Relaxed structures: amorphous SiO2/HfO2 with an oxide layer of 75% W and 25% La

Each slab has the added oxide between SiO2 below and HfO2 above. Learned potentials melted, quenched and relaxed it. DFT then relaxed only its middle, for up to 12 steps.

A slab (Hf24La2O117Si24W6), relaxed in r2SCAN:
173
Lattice="10.5 0 0 0 10.5 0 0 0 31" pbc="T T F"
O 8.393 4.509 5.418
O 8.244 7.063 5.408
O 7.973 9.884 5.493
O 0.347 5.81 5.629
O 7.394 2.097 5.76
O 5.726 4.216 5.893
O 3.001 4.612 5.922
Si 9.213 5.822 5.944
O 9.852 1.128 6.096
Si 7.237 3.66 6.197
Si 8.273 8.459 6.25
Si 8.248 0.815 6.269
O 0.649 3.451 6.34
Si 1.443 4.853 6.433
O 4.195 2.248 6.529
Si 4.308 3.884 6.617
O 9.821 8.393 6.686
Si 0.405 1.994 6.977
O 1.873 1.411 7.227
O 1.326 9.439 7.496
Si 3.43 1.327 7.617
O 9.158 5.789 7.571
O 7.431 8.527 7.665
O 3.8 10.243 7.721
O 7.784 0.582 7.823
O 7.485 3.846 7.81
O 1.698 5.361 7.963
Si 0.031 8.687 8.089
O 4.382 4.26 8.22
O 3.086 7.684 8.284
Si 2.68 9.255 8.344
O 10.147 2.132 8.372
Si 8.338 4.94 8.668
Si 7.905 9.722 8.703
Si 1.965 6.646 8.902
O 0.535 7.417 8.959
O 9.495 9.501 9.033
O 3.798 1.893 9.089
O 7.582 6.08 9.489
O 9.328 4.104 9.699
Si 3.952 4.828 9.734
Si 10.141 2.685 9.865
O 2.495 9.614 9.94
O 2.724 5.877 10.076
O 7.33 10.248 10.147
O 1.251 2.64 10.259
O 5.184 5.67 10.275
Si 2.855 2.3 10.394
O 9.3 1.587 10.737
O 3.652 3.642 10.788
Si 6.63 6.029 10.763
Si 8.21 0.533 11.323
O 6.568 7.51 11.444
O 4.745 9.529 11.39
Si 3.177 10.026 11.375
O 3.039 1.135 11.496
O 7.21 4.962 11.809
O 8.834 9.696 12.08
O 0.304 4.707 12.218
O 9.701 7.209 12.348
Si 5.462 8.411 12.313
O 7.342 1.329 12.462
O 2.489 9.37 12.676
O 1.792 6.906 12.835
Si 0.371 6.136 12.898
O 4.325 7.547 13.043
W 8.354 8.243 13.131
Si 7.211 4.98 13.423
O 6.588 8.937 13.369
Si 2.792 7.981 13.517
O 2.902 3.653 13.616
O 9.621 1.658 13.667
Si 8.074 1.952 13.813
O 7.926 3.618 13.938
O 5.642 4.886 13.893
O 7.79 6.419 13.918
La 0.561 3.322 14.067
O 5.091 2.03 14.258
W 4.437 3.592 14.462
O 0.099 5.828 14.484
O 9.012 8.749 14.624
O 1.383 0.99 15.109
O 2.709 8.108 15.101
O 7.562 1.323 15.242
O 4.098 3.899 16.19
La 9.547 6.808 16.168
O 0.55 8.842 16.151
W 0.655 0.11 16.407
O 10.268 3.588 16.35
O 7.273 7.262 16.676
O 9.533 0.723 16.882
O 4.586 8.561 16.894
W 7.553 1.014 17.108
Hf 2.566 8.237 17.192
O 6.792 9.957 17.247
O 6.389 2.288 17.449
O 2.441 6.367 17.484
W 5.922 7.699 17.723
O 1.922 10.469 17.676
O 1.843 3.586 18.043
Hf 3.481 4.7 17.967
O 10.3 5.744 18.001
O 5.142 6.161 18.046
W 10.203 3.834 18.132
O 8.426 3.724 18.339
O 0.966 8.271 18.83
O 8.059 1.08 19.003
O 0.019 2.145 19.104
O 4.769 3.695 19.155
O 6.537 8.268 19.338
O 3.428 8.597 19.311
Hf 6.722 2.995 19.56
O 5.638 1.101 19.79
O 2.691 1.274 19.754
O 0.296 4.474 19.921
Hf 0.94 6.468 19.856
Hf 1.83 9.95 19.855
O 2.815 5.164 19.976
Hf 1.802 3.101 20.166
Hf 6.862 10.083 20.235
O 6.7 4.947 20.316
Hf 9.49 1.543 20.858
O 8.295 3.102 20.947
O 9.783 6.499 20.876
Hf 4.615 4.652 21.055
Hf 4.184 1.238 21.193
O 0.398 10.399 21.163
Hf 3.882 8.141 21.266
O 8.349 10.433 21.344
O 5.681 2.884 21.528
O 3.25 3.033 21.509
Hf 8.32 5.296 21.511
O 5.07 6.566 21.517
O 2.001 7.233 21.541
O 2.997 9.987 21.517
O 0.597 2.565 21.683
O 5.544 9.807 21.702
O 7.722 6.962 22.631
O 9.455 4.377 22.994
O 10.017 8.264 22.961
O 4.32 4.659 23.149
Hf 0.245 10.189 23.224
O 4.338 1.279 23.309
O 6.951 1.277 23.259
O 9.658 1.381 23.287
O 6.848 4.724 23.268
O 4.388 8.129 23.274
O 1.566 4.752 23.492
Hf 0.896 6.748 23.475
Hf 5.828 3.005 23.645
Hf 5.934 6.539 23.675
O 1.638 1.093 23.817
Hf 0.496 2.95 23.752
O 1.66 8.696 24.022
Hf 5.735 10.218 23.988
Hf 8.509 7.96 24.347
O 6.533 8.487 24.477
Hf 8.42 4.652 24.67
O 9.813 6.385 24.683
Hf 8.288 1.339 24.823
Hf 3.114 4.754 24.795
O 9.248 9.86 24.785
Hf 3.354 8.101 24.932
Hf 3.213 1.475 24.956
O 4.461 3.075 25.185
O 7.182 3.091 25.153
O 7.383 6.326 25.172
O 4.539 6.367 25.194
O 2.084 6.51 25.236
O 9.657 3.008 25.305
O 1.983 3.084 25.357
O 3.915 10.056 25.38
O 6.672 0.396 25.563

A slab (Hf24La2O117Si24W6), relaxed in r2SCAN:
173
Lattice="10.5 0 0 0 10.5 0 0 0 30" pbc="T T F"
O 4.413 2.258 5.036
O 3.94 5.146 5.086
O 2.058 3.404 5.224
O 4.41 7.723 5.34
O 5.436 10.142 5.427
O 2.868 0.084 5.496
O 1.858 6.798 5.495
O 9.622 7.086 5.544
Si 3.628 3.621 5.569
O 0.536 1.276 5.733
O 7.02 7.79 5.701
Si 4.308 0.776 5.784
Si 3.434 6.524 5.822
O 0.703 9.109 5.914
Si 5.616 8.594 5.991
O 10.113 3.799 6.065
Si 0.883 2.815 6.154
O 7.891 5.193 6.174
Si 0.564 7.515 6.172
Si 1.424 10.497 6.233
Si 8.194 6.815 6.295
Si 8.693 3.921 6.838
O 8.135 2.381 6.886
O 3.928 3.719 7.158
O 4.317 1.161 7.376
O 3.536 6.479 7.432
O 5.439 8.671 7.607
O 1.507 2.741 7.67
O 0.491 7.145 7.768
O 1.609 0.13 7.855
O 6.822 0.281 7.904
O 8.406 7.182 7.876
Si 4.563 2.6 8.113
Si 7.302 1.797 8.17
O 6.127 2.892 8.211
O 8.848 4.271 8.399
Si 1.221 1.483 8.657
Si 9.74 7.282 8.814
Si 6.03 9.64 8.758
Si 3.667 6.359 9.012
O 10.202 1.476 9.203
O 5.229 6.505 9.501
O 9.94 8.674 9.636
O 7.821 1.843 9.692
O 4.245 2.517 9.673
O 3.195 4.96 9.73
O 2.694 7.458 9.695
O 4.794 10.079 9.74
O 7.096 8.932 9.764
Si 8.858 4.772 9.912
O 9.708 6.141 9.952
O 1.989 1.526 10.084
O 7.338 5.017 10.349
Si 9.248 2.032 10.418
O 9.577 3.602 10.734
Si 3.278 2.061 10.841
Si 6.084 5.912 10.766
Si 10.182 8.822 11.247
Si 3.495 4.853 11.341
Si 2.406 7.568 11.3
Si 4.517 9.909 11.347
Si 7.132 8.647 11.369
O 5.088 4.965 11.625
O 0.841 7.742 11.633
O 6.617 7.142 11.659
O 3.408 8.791 11.694
O 3.9 0.889 11.815
O 3.063 3.349 11.829
O 0.386 10.158 11.806
O 9.163 1.366 11.859
O 8.668 8.757 11.905
O 2.806 6.151 12.021
O 5.984 9.634 12.013
O 0.981 2.255 13.181
W 10.451 0.836 13.264
O 9.928 5.986 13.84
O 3.857 9.641 14.118
O 1.142 10.475 14.308
La 3.035 1.482 14.38
O 9.092 0.976 14.507
O 6.801 8.98 14.91
O 1.712 4.724 15.005
O 5.829 0.672 15.164
W 0.345 5.777 15.269
W 4.939 9.496 15.483
O 1.142 7.425 15.558
Hf 7.727 0.087 15.734
O 9.871 3.802 15.702
O 4.632 3.074 16.029
O 4.957 7.809 16.096
O 9.094 9.08 16.07
O 1.863 2.117 16.218
La 7.245 7.371 16.647
O 3.826 10.361 16.742
W 0.433 2.967 16.85
O 9.763 6.306 16.903
Hf 0.21 8.45 17.016
O 6.771 4.687 17.107
O 7.016 1.852 17.269
W 5.783 3.185 17.315
O 6.778 9.683 17.416
O 9.973 1.738 17.696
O 1.194 10.093 17.668
O 0.889 4.372 17.87
Hf 3.079 0.279 18.567
O 4.865 1.652 18.729
O 0.998 7.259 18.716
O 9.416 9.042 18.672
O 5.627 6.864 18.789
O 5.165 4.076 18.895
Hf 10.176 5.673 18.948
O 1.779 1.991 19.039
O 8.36 6.7 18.988
Hf 6.468 0.2 19.07
Hf 10.412 0.183 19.304
O 8.667 4.15 19.297
Hf 6.84 5.351 19.447
O 4.573 9.646 19.397
O 8.405 0.899 19.483
O 1.915 9.866 19.967
O 0.598 4.242 20.341
Hf 5.116 7.923 20.357
O 6.875 9.173 20.355
Hf 8.351 2.601 20.54
Hf 4.916 2.812 20.548
Hf 1.42 8.053 20.549
Hf 8.63 8.173 20.468
W 1.704 2.899 20.643
O 3.149 3.983 20.725
O 6.515 1.451 20.929
O 10.391 1.734 20.93
O 6.684 3.904 20.872
O 10.212 6.71 20.915
O 3.249 7.197 20.896
O 3.26 1.514 21.029
O 10.185 9.373 20.973
O 6.754 6.663 21.05
O 1.491 2.666 22.641
O 4.993 2.664 22.638
O 8.493 2.663 22.639
O 1.491 7.917 22.648
O 4.991 7.914 22.643
O 8.496 7.913 22.646
O 1.494 0.139 22.838
O 4.995 0.138 22.835
O 8.498 0.137 22.838
O 1.494 5.391 22.84
O 4.993 5.39 22.839
O 8.495 5.388 22.838
Hf 3.244 1.253 23.123
Hf 6.747 1.251 23.123
Hf 10.245 1.253 23.125
Hf 3.244 6.505 23.131
Hf 6.745 6.502 23.129
Hf 10.244 6.504 23.132
Hf 1.493 3.917 24.227
Hf 4.993 3.914 24.224
Hf 8.494 3.914 24.224
Hf 1.494 9.169 24.231
Hf 4.995 9.167 24.227
Hf 8.496 9.166 24.229
O 3.246 2.622 24.594
O 6.744 2.622 24.592
O 10.241 2.621 24.597
O 3.249 7.873 24.603
O 6.742 7.874 24.598
O 10.242 7.871 24.607
O 6.746 10.315 24.65
O 3.243 5.063 24.654
O 6.744 5.063 24.652
O 10.244 5.062 24.654
O 3.244 10.315 24.651
O 10.246 10.313 24.654

A slab (Hf24La2O117Si24W6), relaxed in r2SCAN:
173
Lattice="10.5 0 0 0 10.5 0 0 0 31" pbc="T T F"
O 0.461 9.756 5.484
O 0.655 1.933 5.589
O 9.621 7.134 5.679
O 3.019 0.403 5.917
O 9.746 4.379 5.983
Si 1.363 0.512 6.093
Si 9.87 8.713 6.177
O 8.379 9.39 6.167
Si 10.28 2.947 6.574
Si 9.252 5.818 6.627
O 5.738 10.232 6.596
O 7.651 5.815 7.032
O 3.642 8.702 7.035
Si 4.124 10.233 6.974
O 8.962 2.128 7.112
O 4.944 6.432 7.11
Si 7.14 9.61 7.224
O 2.16 6.698 7.573
O 0.056 8.493 7.63
O 1.25 0.537 7.71
Si 3.674 7.267 7.745
Si 6.43 6.566 7.825
O 0.745 3.134 7.89
O 6.796 8.162 7.888
O 10.139 5.967 7.983
Si 0.728 7.141 8.226
O 7.773 0.113 8.338
O 4.055 0.388 8.468
Si 8.644 1.46 8.564
Si 0.999 1.764 8.746
O 6.143 5.999 9.346
O 3.961 7.389 9.341
O 10.06 1.332 9.394
O 2.338 2.069 9.575
O 7.642 2.228 9.599
Si 3.743 1.277 9.772
O 0.825 7.56 9.805
O 5.072 2.15 10.062
Si 5.191 6.886 10.306
Si 6.523 1.625 10.613
O 0.088 4.271 10.631
O 6.525 0.015 10.789
O 6.171 8.03 10.809
O 3.464 0.416 11.096
Si 0.748 8.016 11.35
O 2.62 4.47 11.478
O 4.659 6.08 11.596
O 1.718 9.209 11.793
Si 6.269 9.279 11.81
W 0.833 4.898 12.016
O 9.788 8.288 11.99
O 1.1 1.272 12.145
O 6.825 2.087 12.122
O 1.279 6.68 12.126
Si 2.315 0.17 12.179
Si 3.933 4.87 12.347
O 4.864 3.605 12.623
O 4.963 9.315 12.713
O 7.471 9.034 12.899
O 9.697 5.242 13.002
O 9.483 0.127 13.124
O 9.449 2.651 13.136
Si 9.046 9.096 13.197
Si 10.437 1.395 13.281
Si 6.215 3.017 13.269
O 7.295 4.204 13.491
O 1.237 3.862 13.568
O 2.9 0.261 13.681
Si 8.882 4.054 13.726
O 3.405 5.271 13.844
O 5.947 2.204 14.645
Si 2.37 4.297 14.644
O 9.373 8.608 14.719
O 0.668 1.315 14.75
La 4.535 9.026 14.814
O 6.016 6.76 15.079
O 2.848 2.897 15.286
O 9.073 4.038 15.337
W 2.327 0.84 15.534
O 4.228 0.744 15.857
O 2.11 9.639 15.873
O 1.908 5.087 15.966
O 3.459 7.294 16.108
O 0.424 7.262 16.334
Si 9.614 8.247 16.288
W 5.591 2.131 16.567
W 6.556 7.084 16.696
O 8.392 7.195 16.673
O 7.028 3.229 16.785
O 5.919 8.697 16.893
W 9.044 3.304 17.057
O 0.327 3.353 17.09
W 2.083 6.923 17.106
O 2.053 1.43 17.253
O 4.366 3.117 17.399
O 9.663 9.394 17.404
O 8.955 1.587 17.5
Hf 2.28 3.531 17.484
O 6.091 0.889 17.687
O 5.888 5.903 17.887
O 2.531 5.505 18.233
O 8.851 4.535 18.344
O 2.041 8.19 18.3
Hf 9.156 0.033 19.065
La 2.489 0.028 19.268
O 1.827 3.334 19.43
O 7.468 9.448 19.529
O 4.488 9.376 19.65
O 0.322 0.983 19.72
O 7.683 6.827 19.745
O 7.756 1.426 19.824
O 4.287 1.471 19.76
Hf 5.941 0.257 20.045
Hf 5.872 5.712 19.981
O 0.601 6.246 20.023
O 4.084 6.736 19.958
Hf 9.177 5.476 20.179
O 4.473 4.278 20.343
Hf 2.563 5.283 20.361
O 7.292 4.414 20.674
O 9.68 9.057 20.658
O 9.72 3.791 21.057
O 2.261 9.051 21.111
Hf 0.748 2.425 21.211
Hf 7.703 8.238 21.216
Hf 4.183 8.221 21.292
Hf 3.996 2.618 21.362
Hf 7.912 2.627 21.382
Hf 0.677 7.861 21.356
O 6.01 9.41 21.637
O 2.425 1.316 21.745
O 5.953 1.711 21.744
O 5.972 6.821 21.72
O 2.313 3.877 21.76
O 9.304 6.744 21.837
O 9.488 1.445 21.915
O 2.424 6.66 21.875
O 0.686 2.635 23.47
O 4.183 2.636 23.467
O 7.685 2.638 23.468
O 0.688 7.888 23.463
O 4.186 7.887 23.465
O 7.689 7.888 23.464
O 0.685 0.108 23.664
O 4.185 0.109 23.66
O 7.687 0.112 23.662
O 0.683 5.36 23.664
O 4.186 5.36 23.663
O 7.683 5.36 23.662
Hf 5.936 1.224 23.949
Hf 2.434 6.473 23.948
Hf 5.935 6.475 23.949
Hf 2.435 1.224 23.952
Hf 9.437 1.225 23.953
Hf 9.433 6.474 23.95
Hf 4.185 9.138 25.05
Hf 7.686 9.138 25.05
Hf 0.684 3.888 25.054
Hf 4.185 3.887 25.052
Hf 7.683 3.887 25.052
Hf 0.685 9.135 25.051
O 2.435 2.592 25.424
O 5.934 2.591 25.422
O 9.436 2.593 25.425
O 2.434 7.842 25.419
O 5.937 7.843 25.42
O 9.435 7.842 25.421
O 2.435 5.033 25.475
O 5.934 5.034 25.477
O 9.431 5.033 25.478
O 2.436 10.283 25.477
O 5.935 10.284 25.474
O 9.434 10.284 25.479

A slab (Hf24La2O117Si24W6), relaxed in r2SCAN:
173
Lattice="10.5 0 0 0 10.5 0 0 0 31" pbc="T T F"
O 3.448 8.718 5.481
O 0.634 7.739 5.636
O 6.03 9.548 5.611
O 8.596 8.468 5.97
O 4.009 0.845 6.078
O 7.993 0.663 6.243
Si 2.166 7.961 6.207
Si 4.506 9.771 6.193
O 9.42 3.087 6.361
O 2.666 6.396 6.434
Si 7.485 9.611 6.384
O 3.148 3.468 6.545
O 9.349 5.873 6.453
Si 9.773 7.464 6.526
O 10.472 0.589 6.627
Si 9.185 1.55 6.921
Si 3.411 1.947 7.14
Si 2.521 4.906 7.141
Si 9.834 4.478 7.167
O 0.948 4.583 7.315
O 1.863 9.152 7.322
Si 1.078 0.036 7.683
O 2.069 1.305 7.798
O 4.611 9.432 7.79
O 7.209 9.273 7.947
O 10.144 7.732 8.102
O 4.399 2.02 8.438
O 8.902 1.745 8.521
O 3.348 5.159 8.499
O 9.188 4.302 8.655
Si 5.838 8.989 8.745
O 0.243 10.16 9.023
O 5.655 7.423 9.133
Si 10.134 8.711 9.455
Si 9.074 2.948 9.564
Si 4.591 2.597 9.92
O 5.81 3.67 9.857
Si 3.258 4.989 10.1
O 5.759 9.745 10.157
O 8.869 9.273 10.326
O 3.275 3.402 10.431
O 7.86 2.47 10.516
O 0.448 7.805 10.507
O 1.883 5.635 10.574
O 10.218 3.339 10.681
Si 5.218 7.147 10.721
O 4.524 5.698 10.802
O 4.856 1.434 11.003
Si 6.876 3.624 11.086
O 8.023 4.818 11.244
O 4.004 8.105 11.287
Si 5.735 0.174 11.48
Si 0.976 6.614 11.453
O 6.495 7.276 11.686
Si 9.5 4.344 11.774
Si 8.612 9.91 11.81
O 7.284 0.314 11.85
O 10.349 5.657 12.109
O 2.423 9.938 12.246
O 9.686 0.521 12.385
O 6.194 3.341 12.474
Si 3.019 8.411 12.53
O 1.824 7.337 12.617
O 8.51 8.627 12.783
O 5.103 10.208 12.901
O 1.013 2.13 13.06
O 9.229 3.31 13.052
Si 7.347 7.516 13.083
Si 9.905 1.828 13.33
W 2.307 0.88 13.43
O 7.883 6.176 13.722
O 3.653 1.792 13.998
O 3.706 8.452 13.995
O 6.316 8.212 14.12
Si 5.117 9.247 14.246
La 6.968 4.242 14.339
O 4.284 4.973 14.274
O 1.769 0.2 14.918
O 9.62 1.512 14.872
O 5.128 9.982 15.687
W 4.008 4.818 15.968
O 7.619 2.646 16.104
O 2.492 3.886 16.159
O 10.228 8.68 16.178
O 6.039 5.39 16.303
O 4.873 3.157 16.376
O 3.469 6.495 16.607
O 7.332 8.314 16.649
La 2.948 1.553 16.728
W 9.371 1.805 16.765
O 9.999 3.516 16.913
O 8.293 0.12 17.045
O 0.421 1.084 17.165
O 2.594 9.09 17.352
W 9.153 8.8 17.482
Hf 6.168 9.796 17.502
Hf 6.525 3.251 17.62
Hf 6.892 6.563 17.748
O 5.632 1.239 17.934
O 8.917 7.052 17.982
O 5.096 7.913 18.029
O 7.827 4.752 18.081
W 3.216 7.677 18.096
O 4.99 4.807 18.465
O 8.583 2.311 18.672
O 1.966 6.413 18.706
Hf 9.731 4.189 18.854
O 10.244 9.348 18.928
O 3.028 1.79 18.988
O 7.476 9.196 18.966
O 0.678 3.045 19.46
O 6.295 2.967 19.721
O 6.696 6.301 19.818
O 5.17 9.965 19.768
Hf 4.818 1.49 19.864
O 3.049 8.309 19.924
O 10.116 5.939 20.064
W 5.054 4.832 20.28
O 3.987 3.386 20.717
O 3.807 5.978 20.721
Hf 1.564 6.246 20.689
Hf 7.899 2.293 20.827
Hf 1.988 2.466 20.796
O 8.751 4.071 20.79
Hf 7.112 9.526 20.846
O 8.727 0.431 20.899
Hf 10.296 9.631 20.869
Hf 8.259 6.115 21.063
O 8.668 8.152 21.175
O 3.536 0.786 21.309
Hf 3.944 9.364 21.321
O 0.862 0.816 21.428
O 6.319 0.992 21.446
O 1.408 4.41 21.5
O 0.919 7.998 21.502
O 6.351 4.631 21.585
O 5.729 8.227 21.574
O 2.301 2.681 23.126
O 7.551 2.671 23.127
O 2.304 6.169 23.121
O 7.553 6.173 23.124
O 2.303 9.672 23.125
O 7.554 9.667 23.126
O 5.026 2.671 23.32
O 10.274 2.676 23.317
O 5.028 6.17 23.317
O 10.277 6.173 23.314
O 5.028 9.67 23.317
O 10.279 9.676 23.32
Hf 0.892 0.926 23.61
Hf 6.143 0.92 23.611
Hf 0.895 4.425 23.608
Hf 6.143 4.422 23.61
Hf 0.895 7.922 23.605
Hf 6.146 7.92 23.61
Hf 3.558 2.672 24.709
Hf 8.808 2.673 24.71
Hf 3.559 6.17 24.706
Hf 8.811 6.171 24.707
Hf 3.559 9.669 24.708
Hf 8.809 9.671 24.709
O 2.265 0.928 25.079
O 4.705 0.919 25.133
O 7.515 0.921 25.08
O 9.956 0.924 25.135
O 2.266 4.428 25.083
O 4.708 4.421 25.134
O 7.517 4.425 25.08
O 9.959 4.423 25.133
O 2.267 7.921 25.077
O 4.708 7.92 25.134
O 7.518 7.922 25.084
O 9.959 7.921 25.13

A slab (Hf24La2O117Si24W6), relaxed in r2SCAN:
173
Lattice="10.5 0 0 0 10.5 0 0 0 30" pbc="T T F"
O 0.962 0.732 5.127
O 6.463 9.793 5.073
O 8.982 10.395 5.134
O 8.366 7.775 5.311
O 3.79 0.089 5.355
O 9.45 2.54 5.375
O 7.145 3.904 5.454
Si 9.97 1.032 5.734
O 9.337 5.275 5.684
Si 7.912 9.303 5.652
O 4.889 5.607 5.757
O 4.597 8.189 5.801
Si 5.062 9.721 5.911
Si 2.286 0.317 5.991
O 4.737 3.018 5.997
Si 8.681 3.822 6.022
Si 5.747 4.28 6.189
Si 9.066 6.73 6.366
Si 4.341 6.861 6.662
O 0.046 7.358 6.696
O 1.889 9.407 6.702
O 2.49 1.681 6.864
O 2.732 6.909 7.008
Si 3.699 2.698 7.187
Si 1.471 7.931 7.26
O 7.829 9.237 7.286
O 9.979 0.842 7.35
O 5.452 10.163 7.45
O 8.748 3.639 7.642
O 8.011 6.479 7.626
O 3.157 4.156 7.727
O 6.177 4.528 7.74
O 5.326 6.929 7.972
Si 6.609 5.971 8.346
Si 6.807 9.943 8.34
O 4.516 2.015 8.406
O 0.675 4.201 8.366
O 7.654 0.818 8.657
Si 9.266 0.798 8.775
Si 9.729 3.653 8.915
O 1.125 8.086 8.862
Si 2.163 4.043 9.037
O 9.923 10.055 9.542
O 9.792 2.136 9.561
O 2.421 2.575 9.743
Si 3.852 1.763 9.846
O 6.482 9.287 9.752
O 6.923 6.211 9.908
Si 0.027 8.597 9.954
O 9.145 4.516 10.127
O 9.251 7.587 10.09
O 2.485 5.044 10.272
O 3.537 0.264 10.356
O 4.982 2.299 10.853
Si 7.962 6.996 10.894
O 0.768 8.987 11.343
Si 6.852 9.643 11.339
O 8.028 0.186 11.502
O 4.823 4.774 11.542
O 7.152 3.51 11.611
Si 8.538 4.332 11.631
Si 3.22 4.876 11.74
O 7.315 8.145 11.826
Si 5.587 3.381 11.883
Si 3.886 10.313 11.907
O 8.304 5.89 12.067
O 5.477 10.083 12.068
La 10.019 0.943 12.2
O 0.313 6.721 12.214
O 3.127 8.95 12.224
O 9.588 3.499 12.501
O 2.949 6.25 12.511
O 2.747 3.588 12.631
W 1.741 7.651 12.577
O 3.317 0.998 12.874
O 5.135 2.88 13.361
Si 3.549 2.465 13.564
O 10.235 9.78 13.859
O 8.601 1.309 14.138
O 0.52 2.224 14.105
O 1.429 7.859 14.247
La 9.465 6.999 14.267
W 9.929 3.561 14.535
O 8.218 4.494 14.462
O 0.417 4.99 14.607
O 7.979 8.845 14.786
O 3.113 2.44 15.111
W 9.13 10.394 15.146
O 1.909 10.441 15.488
O 7.273 0.168 16.105
O 8.022 6.514 16.134
O 4.647 0.894 16.343
O 9.449 3.423 16.328
Hf 7.544 4.614 16.422
O 9.799 0.923 16.47
W 2.704 1.085 16.51
O 6.289 2.986 16.464
O 9.634 8.946 16.62
Hf 7.552 8.398 16.818
W 6.282 1.283 17.056
O 5.592 5.512 17.106
O 5.643 8.629 17.141
O 1.492 2.092 17.328
Hf 9.886 2.193 18.111
O 3.004 10.465 18.167
O 7.762 1.83 18.266
O 8.285 4.433 18.32
O 3.193 4.511 18.347
O 7.964 9.713 18.424
O 0.538 7.261 18.541
O 3.419 7.296 18.494
O 5.615 0.554 18.623
W 4.605 5.668 18.587
O 8.521 7.31 18.561
Hf 9.937 9.07 18.73
Hf 4.72 9.054 18.827
O 0.35 3.819 18.941
O 0.198 0.56 19.009
Hf 9.861 5.675 19.084
O 5.645 7.14 19.391
O 5.673 4.619 19.594
Hf 2.039 0.271 20.011
Hf 7.309 0.516 20.043
Hf 2.114 4.069 20.048
Hf 7.367 3.622 20.139
Hf 2.029 7.364 20.058
Hf 7.379 7.697 20.194
O 0.914 9.058 20.238
O 6.13 9.333 20.349
O 2.698 2.171 20.359
O 6.223 2.131 20.529
O 8.862 2.189 20.474
O 0.843 5.707 20.496
O 3.39 9.191 20.492
O 3.413 5.689 20.555
O 8.5 5.707 20.588
O 8.791 9.184 20.602
O 2.284 0.432 22.216
O 7.537 0.438 22.202
O 2.285 3.921 22.223
O 7.537 3.933 22.202
O 2.287 7.42 22.215
O 7.539 7.431 22.199
O 4.808 0.434 22.4
O 10.062 0.434 22.412
O 4.81 3.932 22.405
O 10.063 3.932 22.415
O 4.811 7.43 22.396
O 10.065 7.434 22.407
Hf 3.69 2.182 22.702
Hf 8.947 2.184 22.694
Hf 3.692 5.68 22.701
Hf 8.948 5.684 22.69
Hf 3.694 9.18 22.693
Hf 8.949 9.184 22.691
Hf 1.03 0.43 23.803
Hf 6.278 0.434 23.785
Hf 1.028 3.929 23.807
Hf 6.282 3.934 23.787
Hf 1.03 7.429 23.8
Hf 6.281 7.433 23.782
O 2.321 2.174 24.18
O 5.129 2.183 24.221
O 7.568 2.187 24.159
O 10.378 2.181 24.231
O 2.32 5.678 24.175
O 5.13 5.687 24.221
O 7.569 5.687 24.154
O 10.377 5.684 24.227
O 2.321 9.175 24.164
O 5.13 9.184 24.215
O 7.569 9.184 24.152
O 10.379 9.181 24.228
